Relaxed structures from a DFT study of the reaction PH2* → PH* + H* (decomposition of an adsorbed fragment; the group's H moves to a surface Si atom that is two bonds from its site, and its P atom bonds to a surface Si atom that is two bonds from its site) at the two atoms of one dimer (Si-PH2 and Si-H) on otherwise clean Si(001)-2×1, with one P atom just under the site

They can include metastable forms and reference structures, such as a clean host or a free molecule. Learned potentials proposed many of the starting structures, and made any amorphous part.

A slab (H35P2Si111, net moment 1 μB), relaxed in r2SCAN+rVV10 with the first 64 atoms held:
148
Lattice="15.3748 0 0 0 15.3748 0 0 0 25" pbc="T T F"
H 1.922 0.789 6
H 5.766 0.789 6
H 9.609 0.789 6
H 13.453 0.789 6
H 1.922 3.055 6
H 5.766 3.055 6
H 9.609 3.055 6
H 13.453 3.055 6
H 1.922 4.633 6
H 5.766 4.633 6
H 9.609 4.633 6
H 13.453 4.633 6
H 1.922 6.899 6
H 5.766 6.899 6
H 9.609 6.899 6
H 13.453 6.899 6
H 1.922 8.476 6
H 5.766 8.476 6
H 9.609 8.476 6
H 13.453 8.476 6
H 1.922 10.742 6
H 5.766 10.742 6
H 9.609 10.742 6
H 13.453 10.742 6
H 1.922 12.32 6
H 5.766 12.32 6
H 9.609 12.32 6
H 13.453 12.32 6
H 1.922 14.586 6
H 5.766 14.586 6
H 9.609 14.586 6
H 13.453 14.586 6
Si 1.922 1.922 6.968
Si 5.766 1.922 6.968
Si 9.609 1.922 6.968
Si 13.453 1.922 6.968
Si 1.922 5.766 6.968
Si 5.766 5.766 6.968
Si 9.609 5.766 6.968
Si 13.453 5.766 6.968
Si 1.922 9.609 6.968
Si 5.766 9.609 6.968
Si 9.609 9.609 6.968
Si 13.453 9.609 6.968
Si 1.922 13.453 6.968
Si 5.766 13.453 6.968
Si 9.609 13.453 6.968
Si 13.453 13.453 6.968
Si 0 1.922 8.327
Si 3.844 1.922 8.327
Si 7.687 1.922 8.327
Si 11.531 1.922 8.327
Si 0 5.766 8.327
Si 3.844 5.766 8.327
Si 7.687 5.766 8.327
Si 11.531 5.766 8.327
Si 0 9.609 8.327
Si 3.844 9.609 8.327
Si 7.687 9.609 8.327
Si 11.531 9.609 8.327
Si 0 13.453 8.327
Si 3.844 13.453 8.327
Si 7.687 13.453 8.327
Si 11.531 13.453 8.327
Si 3.898 0.003 9.688
Si 7.66 0.001 9.696
Si 11.539 0.007 9.721
Si 15.333 0.003 9.695
Si 3.869 3.84 9.681
Si 7.655 3.837 9.674
Si 11.598 3.834 9.658
Si 15.338 3.843 9.674
Si 3.888 7.691 9.662
Si 7.668 7.695 9.663
Si 11.606 7.699 9.671
Si 15.354 7.687 9.687
Si 3.868 11.53 9.697
Si 7.635 11.528 9.696
Si 11.532 11.521 9.701
Si 15.309 11.529 9.679
Si 1.937 0.001 10.939
Si 1.91 3.844 10.947
Si 9.638 3.783 10.893
Si 1.951 7.69 10.94
Si 9.637 7.738 10.9
Si 1.888 11.534 10.94
Si 9.578 0.021 11.028
Si 9.572 11.504 10.994
Si 5.761 3.802 11.119
Si 13.464 3.838 11.124
Si 5.778 7.722 11.088
Si 13.478 7.685 11.147
Si 13.425 11.523 11.139
Si 5.783 0.011 11.153
Si 13.443 0.014 11.163
Si 5.753 11.537 11.163
Si 9.775 5.758 12.06
Si 1.916 1.92 12.272
Si 1.973 5.77 12.269
Si 1.906 9.611 12.265
Si 9.562 9.574 12.336
Si 9.561 13.433 12.31
Si 1.908 13.455 12.269
Si 9.568 1.965 12.368
Si 5.773 5.773 12.422
Si 13.476 5.75 12.53
Si 13.443 13.447 12.544
Si 5.783 1.926 12.593
Si 13.427 1.948 12.571
Si 5.744 9.594 12.555
Si 13.434 9.603 12.559
Si 5.759 13.468 12.567
P 7.923 5.748 13.33
Si 11.423 5.663 13.737
Si 3.735 1.804 13.798
Si 0.098 2.042 13.803
Si 0.137 5.658 13.791
Si 3.804 5.876 13.819
Si 3.718 9.5 13.796
Si 11.39 9.581 13.806
Si 0.095 9.713 13.808
Si 0.093 13.346 13.803
Si 11.411 13.415 13.788
Si 7.772 13.504 13.84
Si 3.722 13.57 13.802
Si 7.777 2.027 13.922
Si 11.407 2.11 13.856
Si 7.733 9.486 13.867
Si 0.971 0.007 14.535
Si 10.535 0.072 14.546
Si 2.888 3.844 14.53
Si 1.003 7.687 14.536
Si 2.847 11.537 14.535
Si 8.49 4.171 14.911
Si 8.384 7.359 14.88
Si 10.788 7.586 14.921
Si 8.367 11.493 14.961
Si 10.763 11.505 15.023
Si 8.326 0.053 15.15
Si 3.195 0.003 15.269
Si 0.665 3.854 15.256
Si 10.876 3.957 15.277
Si 3.234 7.692 15.271
Si 0.624 11.532 15.261
H 6.382 5.769 16.007
H 11.22 7.532 16.349
H 11.303 11.518 16.412
P 7.723 5.778 16.506
